Relaxed structures from a DFT study of the reaction AlCH3(g) → AlCH3* (adsorption of a growth species) on clean AlN(11-20)

They can include metastable forms, forms that only their symmetry keeps from distorting, and reference structures, such as a clean host or a free molecule. Many lattices were held, and may come from another functional. Learned potentials proposed many of the starting structures, and made any amorphous part.

A slab (41 Al, 1 C, 19 H and 40 N atoms), relaxed in r2SCAN+rVV10 with the first 32 atoms held:
101
Lattice="10.7519 0 0 0 9.9456 0 0 0 25" pbc="T T F"
H 3.729 1.994 6
H 9.105 1.994 6
H 1.647 4.48 6
H 7.022 4.48 6
H 3.729 6.966 6
H 9.105 6.966 6
H 1.647 9.453 6
H 7.022 9.453 6
H 1.376 2.213 6.469
H 6.752 2.213 6.469
H 4 4.699 6.469
H 9.376 4.699 6.469
H 1.376 7.186 6.469
H 6.752 7.186 6.469
H 4 9.672 6.469
H 9.376 9.672 6.469
Al 0.896 0 7.3
Al 6.272 0 7.3
N 0.896 1.898 7.3
N 6.272 1.898 7.3
Al 4.48 2.486 7.3
Al 9.856 2.486 7.3
N 4.48 4.385 7.3
N 9.856 4.385 7.3
Al 0.896 4.973 7.3
Al 6.272 4.973 7.3
N 0.896 6.871 7.3
N 6.272 6.871 7.3
Al 4.48 7.459 7.3
Al 9.856 7.459 7.3
N 4.48 9.357 7.3
N 9.856 9.357 7.3
Al 3.56 0.024 8.844
Al 8.934 0.029 8.841
Al 1.817 2.509 8.845
Al 7.191 2.515 8.844
Al 3.564 4.997 8.848
Al 8.932 4.993 8.842
Al 1.818 7.483 8.843
Al 7.189 7.48 8.845
N 3.597 1.912 8.861
N 8.977 1.917 8.869
N 1.781 4.397 8.86
N 7.149 4.402 8.872
N 3.596 6.885 8.861
N 8.973 6.881 8.861
N 1.778 9.37 8.86
N 7.155 9.37 8.859
Al 0.886 0.018 10.387
Al 6.258 0.017 10.386
N 0.915 1.915 10.394
N 6.281 1.915 10.384
Al 4.487 2.508 10.394
Al 9.872 2.496 10.414
N 4.458 4.404 10.399
N 9.856 4.401 10.395
Al 0.897 4.993 10.387
Al 6.251 4.993 10.422
N 0.906 6.89 10.391
N 6.281 6.891 10.387
Al 4.487 7.475 10.396
Al 9.866 7.482 10.384
N 4.463 9.376 10.391
N 9.842 9.377 10.387
Al 8.925 4.99 11.924
N 1.79 9.352 11.95
N 7.167 9.361 11.946
Al 3.569 0.014 11.989
Al 8.939 0.015 11.976
N 3.587 1.911 11.96
N 8.967 1.906 11.969
Al 1.802 2.493 11.998
Al 7.178 2.491 11.972
N 1.783 4.388 11.965
N 7.168 4.391 11.969
Al 3.596 4.98 12.021
N 3.572 6.873 11.956
N 8.957 6.876 11.952
Al 1.801 7.456 11.991
Al 7.16 7.461 11.992
Al 0.763 0.115 13.302
Al 6.1 0.092 13.302
Al 4.65 2.617 13.316
Al 0.727 5.063 13.299
Al 4.631 7.567 13.307
Al 10.005 7.591 13.295
N 0.908 1.882 13.488
N 6.277 1.863 13.468
Al 9.949 2.448 13.474
N 9.808 4.342 13.503
N 4.509 4.38 13.499
Al 6.214 5.066 13.541
N 0.864 6.827 13.48
N 6.26 6.88 13.471
N 4.458 9.339 13.481
N 9.866 9.357 13.473
Al 8.373 4.092 14.721
H 9.25 1.128 15.017
C 8.954 2.151 15.334
H 7.921 1.971 15.652
H 9.577 2.359 16.215

A slab (41 Al, 1 C, 19 H and 40 N atoms), relaxed in r2SCAN+rVV10 with the first 32 atoms held:
101
Lattice="10.7519 0 0 0 9.9456 0 0 0 25" pbc="T T F"
H 3.729 1.994 6
H 9.105 1.994 6
H 1.647 4.48 6
H 7.022 4.48 6
H 3.729 6.966 6
H 9.105 6.966 6
H 1.647 9.453 6
H 7.022 9.453 6
H 1.376 2.213 6.469
H 6.752 2.213 6.469
H 4 4.699 6.469
H 9.376 4.699 6.469
H 1.376 7.186 6.469
H 6.752 7.186 6.469
H 4 9.672 6.469
H 9.376 9.672 6.469
Al 0.896 0 7.3
Al 6.272 0 7.3
N 0.896 1.898 7.3
N 6.272 1.898 7.3
Al 4.48 2.486 7.3
Al 9.856 2.486 7.3
N 4.48 4.385 7.3
N 9.856 4.385 7.3
Al 0.896 4.973 7.3
Al 6.272 4.973 7.3
N 0.896 6.871 7.3
N 6.272 6.871 7.3
Al 4.48 7.459 7.3
Al 9.856 7.459 7.3
N 4.48 9.357 7.3
N 9.856 9.357 7.3
Al 3.56 0.023 8.845
Al 8.933 0.018 8.844
Al 1.82 2.509 8.842
Al 7.189 2.513 8.844
Al 3.563 4.998 8.846
Al 8.932 5.001 8.837
Al 1.814 7.484 8.846
Al 7.192 7.48 8.846
N 3.598 1.911 8.862
N 8.972 1.91 8.859
N 1.78 4.397 8.86
N 7.153 4.402 8.868
N 3.595 6.885 8.86
N 8.98 6.886 8.878
N 1.777 9.371 8.861
N 7.154 9.369 8.859
Al 0.884 0.015 10.39
Al 6.26 0.015 10.389
N 0.913 1.915 10.391
N 6.283 1.915 10.384
Al 4.49 2.506 10.394
Al 9.872 2.489 10.379
N 4.457 4.403 10.395
N 9.862 4.393 10.389
Al 0.902 5.001 10.386
Al 6.248 4.994 10.411
N 0.907 6.892 10.394
N 6.281 6.89 10.384
Al 4.485 7.476 10.395
Al 9.866 7.483 10.43
N 4.463 9.377 10.392
N 9.84 9.381 10.394
N 8.958 1.911 11.948
N 7.164 4.387 11.95
Al 8.916 4.993 11.889
N 7.168 9.356 11.946
Al 3.569 0.009 11.992
N 3.588 1.905 11.961
Al 1.815 2.488 11.987
Al 7.168 2.496 11.982
N 1.786 4.382 11.96
Al 3.598 4.983 12.014
N 3.565 6.876 11.952
N 8.964 6.866 11.998
Al 1.785 7.477 12.001
Al 7.168 7.455 11.988
N 1.787 9.373 11.955
Al 8.945 9.938 11.998
Al 0.725 0.109 13.302
Al 6.106 0.088 13.305
Al 4.649 2.601 13.321
Al 10 2.554 13.301
Al 0.78 5.111 13.3
Al 4.627 7.562 13.303
N 0.889 1.892 13.482
N 6.274 1.854 13.465
N 4.502 4.366 13.495
N 9.833 4.379 13.543
Al 6.204 5.038 13.513
N 0.878 6.862 13.482
N 6.254 6.862 13.458
Al 9.923 7.528 13.523
N 4.463 9.333 13.483
N 9.852 9.346 13.485
Al 8.525 5.114 14.712
C 9.213 6.915 15.493
H 9.807 7.843 15.578
H 8.233 7.204 15.893
H 9.727 6.293 16.25

A slab (41 Al, 1 C, 19 H and 40 N atoms), relaxed in r2SCAN+rVV10 with the first 32 atoms held:
101
Lattice="10.7519 0 0 0 9.9456 0 0 0 25" pbc="T T F"
H 3.729 1.994 6
H 9.105 1.994 6
H 1.647 4.48 6
H 7.022 4.48 6
H 3.729 6.966 6
H 9.105 6.966 6
H 1.647 9.453 6
H 7.022 9.453 6
H 1.376 2.213 6.469
H 6.752 2.213 6.469
H 4 4.699 6.469
H 9.376 4.699 6.469
H 1.376 7.186 6.469
H 6.752 7.186 6.469
H 4 9.672 6.469
H 9.376 9.672 6.469
Al 0.896 0 7.3
Al 6.272 0 7.3
N 0.896 1.898 7.3
N 6.272 1.898 7.3
Al 4.48 2.486 7.3
Al 9.856 2.486 7.3
N 4.48 4.385 7.3
N 9.856 4.385 7.3
Al 0.896 4.973 7.3
Al 6.272 4.973 7.3
N 0.896 6.871 7.3
N 6.272 6.871 7.3
Al 4.48 7.459 7.3
Al 9.856 7.459 7.3
N 4.48 9.357 7.3
N 9.856 9.357 7.3
Al 3.557 0.019 8.844
Al 8.936 0.022 8.844
Al 1.812 2.513 8.844
Al 7.194 2.51 8.841
Al 3.556 5.002 8.837
Al 8.938 4.998 8.846
Al 1.817 7.479 8.848
Al 7.191 7.485 8.844
N 3.593 1.91 8.857
N 8.972 1.911 8.859
N 1.774 4.402 8.874
N 7.155 4.397 8.861
N 3.604 6.887 8.871
N 8.972 6.884 8.859
N 1.777 9.368 8.86
N 7.154 9.372 8.861
Al 0.883 0.011 10.39
Al 6.26 0.018 10.391
N 0.903 1.914 10.387
N 6.286 1.917 10.389
Al 4.493 2.488 10.379
Al 9.861 2.503 10.39
N 4.48 4.391 10.388
N 9.829 4.4 10.399
Al 0.871 4.991 10.419
Al 6.272 5.003 10.386
N 0.904 6.887 10.389
N 6.288 6.894 10.389
Al 4.496 7.487 10.421
Al 9.862 7.473 10.395
N 4.465 9.384 10.393
N 9.839 9.374 10.39
N 3.577 1.908 11.947
Al 3.542 4.999 11.892
N 8.952 1.896 11.951
Al 1.791 2.489 11.979
Al 7.179 2.492 11.986
N 1.787 4.384 11.976
N 7.144 4.386 11.967
Al 8.954 4.983 12.013
N 3.594 6.876 11.965
N 8.947 6.876 11.955
Al 1.806 7.452 11.988
Al 7.161 7.481 12
N 1.791 9.355 11.95
N 7.161 9.377 11.959
Al 3.573 9.934 12
Al 8.944 9.944 11.992
Al 0.735 0.087 13.308
Al 6.1 0.114 13.311
Al 4.615 2.564 13.303
Al 10.001 2.589 13.303
Al 6.12 5.125 13.303
Al 10.02 7.549 13.304
N 0.886 1.858 13.47
N 6.259 1.901 13.482
N 4.412 4.381 13.55
N 9.863 4.354 13.489
Al 0.801 5.025 13.477
N 0.899 6.832 13.468
N 6.256 6.876 13.475
N 9.852 9.32 13.479
N 4.47 9.367 13.498
Al 4.537 7.552 13.567
Al 3.376 5.567 14.706
H 1.379 3.463 14.94
C 1.835 4.388 15.35
H 2.597 3.905 15.991
H 1.135 4.865 16.044

A slab (41 Al, 1 C, 19 H and 40 N atoms), relaxed in r2SCAN+rVV10 with the first 32 atoms held:
101
Lattice="10.7519 0 0 0 9.9456 0 0 0 25" pbc="T T F"
H 3.729 1.994 6
H 9.105 1.994 6
H 1.647 4.48 6
H 7.022 4.48 6
H 3.729 6.966 6
H 9.105 6.966 6
H 1.647 9.453 6
H 7.022 9.453 6
H 1.376 2.213 6.469
H 6.752 2.213 6.469
H 4 4.699 6.469
H 9.376 4.699 6.469
H 1.376 7.186 6.469
H 6.752 7.186 6.469
H 4 9.672 6.469
H 9.376 9.672 6.469
Al 0.896 0 7.3
Al 6.272 0 7.3
N 0.896 1.898 7.3
N 6.272 1.898 7.3
Al 4.48 2.486 7.3
Al 9.856 2.486 7.3
N 4.48 4.385 7.3
N 9.856 4.385 7.3
Al 0.896 4.973 7.3
Al 6.272 4.973 7.3
N 0.896 6.871 7.3
N 6.272 6.871 7.3
Al 4.48 7.459 7.3
Al 9.856 7.459 7.3
N 4.48 9.357 7.3
N 9.856 9.357 7.3
Al 3.558 0.023 8.842
Al 8.94 0.027 8.844
Al 1.814 2.512 8.846
Al 7.196 2.516 8.837
Al 3.561 4.999 8.844
Al 8.935 4.993 8.848
Al 1.816 7.481 8.844
Al 7.194 7.478 8.844
N 3.597 1.911 8.861
N 8.978 1.915 8.874
N 1.78 4.398 8.86
N 7.147 4.401 8.871
N 3.598 6.886 8.861
N 8.975 6.882 8.86
N 1.78 9.37 8.859
N 7.158 9.369 8.857
Al 0.891 0.018 10.39
Al 6.259 0.002 10.38
N 0.922 1.915 10.399
N 6.272 1.905 10.388
Al 4.479 2.517 10.386
Al 9.88 2.506 10.419
N 4.465 4.408 10.389
N 9.848 4.402 10.389
Al 0.89 4.988 10.394
Al 6.257 5.001 10.422
N 0.912 6.888 10.39
N 6.286 6.899 10.393
Al 4.492 7.477 10.392
Al 9.868 7.471 10.391
N 4.466 9.377 10.389
N 9.848 9.374 10.387
Al 7.209 2.513 11.893
N 7.175 9.369 11.947
Al 3.573 0.007 11.986
Al 8.96 0.005 11.98
N 3.608 1.901 11.967
N 8.964 1.899 11.976
Al 1.797 2.498 12.013
N 1.805 4.391 11.954
N 7.158 4.39 11.966
Al 3.591 4.995 12
Al 8.945 4.966 11.988
N 3.59 6.892 11.959
N 8.96 6.869 11.951
Al 7.178 7.449 12.001
Al 1.807 7.459 11.991
N 1.799 9.357 11.951
Al 0.75 0.104 13.302
Al 6.137 0.08 13.303
Al 4.631 2.64 13.303
Al 0.732 5.064 13.304
Al 10.016 7.547 13.309
Al 4.651 7.576 13.312
N 0.889 1.869 13.489
N 6.338 1.896 13.549
Al 9.95 2.541 13.477
N 9.854 4.347 13.468
N 4.494 4.391 13.476
N 0.9 6.835 13.479
N 6.28 6.882 13.497
N 9.866 9.318 13.47
N 4.492 9.362 13.483
Al 6.214 5.067 13.567
Al 7.373 3.082 14.708
H 9.39 0.986 14.946
C 8.915 1.902 15.353
H 8.145 1.401 15.971
H 9.596 2.38 16.063

A slab (41 Al, 1 C, 19 H and 40 N atoms), relaxed in r2SCAN+rVV10 with the first 32 atoms held:
101
Lattice="10.7519 0 0 0 9.9456 0 0 0 25" pbc="T T F"
H 3.729 1.994 6
H 9.105 1.994 6
H 1.647 4.48 6
H 7.022 4.48 6
H 3.729 6.966 6
H 9.105 6.966 6
H 1.647 9.453 6
H 7.022 9.453 6
H 1.376 2.213 6.469
H 6.752 2.213 6.469
H 4 4.699 6.469
H 9.376 4.699 6.469
H 1.376 7.186 6.469
H 6.752 7.186 6.469
H 4 9.672 6.469
H 9.376 9.672 6.469
Al 0.896 0 7.3
Al 6.272 0 7.3
N 0.896 1.898 7.3
N 6.272 1.898 7.3
Al 4.48 2.486 7.3
Al 9.856 2.486 7.3
N 4.48 4.385 7.3
N 9.856 4.385 7.3
Al 0.896 4.973 7.3
Al 6.272 4.973 7.3
N 0.896 6.871 7.3
N 6.272 6.871 7.3
Al 4.48 7.459 7.3
Al 9.856 7.459 7.3
N 4.48 9.357 7.3
N 9.856 9.357 7.3
Al 3.562 0.025 8.846
Al 8.936 0.022 8.846
Al 1.816 2.509 8.845
Al 7.195 2.505 8.844
Al 3.556 4.996 8.842
Al 8.939 5 8.844
Al 1.813 7.485 8.845
Al 7.196 7.488 8.837
N 3.599 1.912 8.861
N 8.974 1.91 8.858
N 1.778 4.398 8.861
N 7.156 4.397 8.858
N 3.596 6.884 8.859
N 8.975 6.888 8.867
N 1.781 9.372 8.86
N 7.148 9.373 8.878
Al 0.891 0.017 10.395
Al 6.262 0.024 10.43
N 0.913 1.918 10.391
N 6.288 1.922 10.394
Al 4.492 2.502 10.39
Al 9.869 2.502 10.389
N 4.463 4.403 10.39
N 9.846 4.401 10.383
Al 0.886 4.992 10.394
Al 6.256 4.976 10.379
N 0.919 6.889 10.394
N 6.267 6.879 10.389
Al 4.474 7.488 10.386
Al 9.88 7.48 10.411
N 4.469 9.379 10.395
N 9.847 9.376 10.383
N 8.96 1.896 11.945
N 7.171 4.398 11.947
N 8.965 6.874 11.949
Al 7.213 7.479 11.888
Al 3.59 0.019 12.001
N 3.589 1.914 11.956
Al 1.807 2.496 11.992
Al 7.183 2.48 11.998
N 1.788 4.392 11.96
Al 3.561 4.975 11.987
Al 8.961 4.984 11.982
N 3.59 6.869 11.96
Al 1.778 7.469 12.013
N 1.81 9.362 11.951
N 7.164 9.352 11.998
Al 8.96 9.942 11.988
Al 0.749 0.103 13.303
Al 4.651 2.595 13.303
Al 10.022 2.575 13.304
Al 6.129 5.04 13.302
Al 0.728 5.087 13.321
Al 4.597 7.598 13.3
Al 6.205 0.069 13.522
N 0.913 1.873 13.483
N 6.277 1.887 13.485
N 9.854 4.341 13.463
N 4.487 4.378 13.481
N 0.875 6.852 13.494
N 6.295 6.865 13.542
Al 9.924 7.524 13.514
N 4.498 9.349 13.483
N 9.873 9.349 13.46
Al 7.605 7.602 14.709
C 6.913 9.397 15.494
H 6.331 0.387 15.575
H 7.892 9.676 15.901
H 6.388 8.778 16.246

A slab (41 Al, 1 C, 19 H and 40 N atoms), relaxed in r2SCAN+rVV10 with the first 32 atoms held:
101
Lattice="10.7519 0 0 0 9.9456 0 0 0 25" pbc="T T F"
H 3.729 1.994 6
H 9.105 1.994 6
H 1.647 4.48 6
H 7.022 4.48 6
H 3.729 6.966 6
H 9.105 6.966 6
H 1.647 9.453 6
H 7.022 9.453 6
H 1.376 2.213 6.469
H 6.752 2.213 6.469
H 4 4.699 6.469
H 9.376 4.699 6.469
H 1.376 7.186 6.469
H 6.752 7.186 6.469
H 4 9.672 6.469
H 9.376 9.672 6.469
Al 0.896 0 7.3
Al 6.272 0 7.3
N 0.896 1.898 7.3
N 6.272 1.898 7.3
Al 4.48 2.486 7.3
Al 9.856 2.486 7.3
N 4.48 4.385 7.3
N 9.856 4.385 7.3
Al 0.896 4.973 7.3
Al 6.272 4.973 7.3
N 0.896 6.871 7.3
N 6.272 6.871 7.3
Al 4.48 7.459 7.3
Al 9.856 7.459 7.3
N 4.48 9.357 7.3
N 9.856 9.357 7.3
Al 3.562 0.023 8.846
Al 8.932 0.023 8.84
Al 1.822 2.51 8.843
Al 7.187 2.517 8.844
Al 8.931 4.995 8.845
Al 1.818 7.483 8.844
Al 7.187 7.48 8.844
N 3.599 1.912 8.864
N 8.974 1.913 8.858
N 1.777 4.399 8.866
N 7.15 4.402 8.866
Al 3.564 4.997 8.85
N 3.596 6.885 8.862
N 8.974 6.882 8.864
N 1.778 9.371 8.862
N 7.155 9.369 8.858
Al 0.889 0.016 10.392
Al 6.257 0.017 10.388
N 0.919 1.918 10.397
N 6.283 1.914 10.382
Al 4.493 2.509 10.398
Al 9.877 2.502 10.373
N 4.454 4.404 10.399
N 9.86 4.402 10.407
Al 0.903 4.998 10.401
Al 6.25 4.992 10.42
N 0.91 6.893 10.397
N 6.279 6.891 10.38
Al 4.486 7.474 10.4
Al 9.868 7.479 10.387
N 4.461 9.376 10.394
N 9.844 9.377 10.387
N 8.961 1.909 11.93
N 7.161 4.391 11.942
Al 8.903 4.982 11.939
N 7.171 9.356 11.938
Al 3.577 0.012 11.999
Al 8.933 0.012 11.971
N 3.602 1.911 11.971
Al 1.833 2.498 11.991
Al 7.168 2.508 11.979
N 1.785 4.391 11.988
Al 3.62 4.979 12.038
N 3.571 6.872 11.963
N 8.962 6.87 11.959
Al 1.804 7.46 11.999
Al 7.157 7.456 11.986
N 1.789 9.36 11.962
Al 0.751 0.12 13.31
Al 6.111 0.076 13.31
Al 10.02 2.532 13.271
Al 4.676 2.617 13.333
Al 0.743 5.071 13.34
Al 4.641 7.559 13.314
Al 10 7.611 13.292
N 6.292 1.842 13.463
N 0.91 1.893 13.483
N 4.549 4.382 13.504
N 0.852 6.836 13.487
N 6.27 6.882 13.463
N 4.462 9.331 13.486
N 9.856 9.375 13.472
N 9.796 4.336 13.563
Al 6.289 5.046 13.588
Al 8.481 4.59 14.983
C 9.547 4.615 16.636
H 10.257 5.454 16.607
H 10.159 3.706 16.721
H 8.97 4.711 17.559

A slab (41 Al, 1 C, 19 H and 40 N atoms), relaxed in r2SCAN+rVV10 with the first 32 atoms held:
101
Lattice="10.7519 0 0 0 9.9456 0 0 0 25" pbc="T T F"
H 3.729 1.994 6
H 9.105 1.994 6
H 1.647 4.48 6
H 7.022 4.48 6
H 3.729 6.966 6
H 9.105 6.966 6
H 1.647 9.453 6
H 7.022 9.453 6
H 1.376 2.213 6.469
H 6.752 2.213 6.469
H 4 4.699 6.469
H 9.376 4.699 6.469
H 1.376 7.186 6.469
H 6.752 7.186 6.469
H 4 9.672 6.469
H 9.376 9.672 6.469
Al 0.896 0 7.3
Al 6.272 0 7.3
N 0.896 1.898 7.3
N 6.272 1.898 7.3
Al 4.48 2.486 7.3
Al 9.856 2.486 7.3
N 4.48 4.385 7.3
N 9.856 4.385 7.3
Al 0.896 4.973 7.3
Al 6.272 4.973 7.3
N 0.896 6.871 7.3
N 6.272 6.871 7.3
Al 4.48 7.459 7.3
Al 9.856 7.459 7.3
N 4.48 9.357 7.3
N 9.856 9.357 7.3
Al 3.559 0.023 8.843
Al 8.939 0.021 8.846
Al 1.815 2.51 8.843
Al 7.194 2.515 8.84
Al 3.559 4.995 8.843
Al 8.935 5 8.846
Al 1.814 7.483 8.848
Al 7.198 7.479 8.845
N 3.596 1.91 8.858
N 8.973 1.912 8.861
N 1.777 4.398 8.859
N 7.152 4.404 8.863
N 3.599 6.884 8.863
N 8.982 6.888 8.879
N 1.78 9.37 8.86
N 7.157 9.366 8.859
Al 0.889 0.016 10.392
Al 6.263 0.02 10.381
N 0.909 1.917 10.388
N 6.284 1.913 10.379
Al 4.49 2.502 10.387
Al 9.868 2.508 10.391
N 4.462 4.4 10.385
N 9.843 4.408 10.391
Al 0.887 4.996 10.39
Al 6.256 4.983 10.407
N 0.92 6.892 10.402
N 6.286 6.888 10.403
Al 4.492 7.477 10.39
Al 9.876 7.476 10.431
N 4.471 9.373 10.388
N 9.846 9.376 10.39
N 3.578 1.885 11.944
N 1.792 4.395 11.947
N 7.154 4.381 11.944
N 7.176 9.368 11.949
Al 8.965 0.014 11.989
N 8.963 1.913 11.955
Al 1.805 2.5 11.984
Al 7.182 2.497 11.969
Al 3.578 4.976 11.987
Al 8.937 4.972 11.986
N 3.613 6.872 11.969
N 8.967 6.875 12.008
Al 1.806 7.467 12.013
Al 7.205 7.478 11.954
N 1.803 9.361 11.954
Al 3.577 9.937 11.989
Al 0.74 0.12 13.296
Al 6.119 0.132 13.29
Al 4.6 2.585 13.308
Al 10.016 2.602 13.319
Al 0.746 5.101 13.305
Al 4.678 7.545 13.309
N 0.905 1.89 13.477
N 6.254 1.897 13.459
N 4.446 4.35 13.475
N 9.859 4.378 13.486
Al 6.173 4.862 13.485
N 6.356 6.846 13.532
N 0.898 6.865 13.494
Al 9.964 7.558 13.481
N 4.509 9.311 13.479
N 9.867 9.36 13.465
Al 7.606 6.192 14.842
H 10.203 7.478 15.533
C 9.111 7.33 15.586
H 8.691 8.3 15.873
H 9.073 6.662 16.465
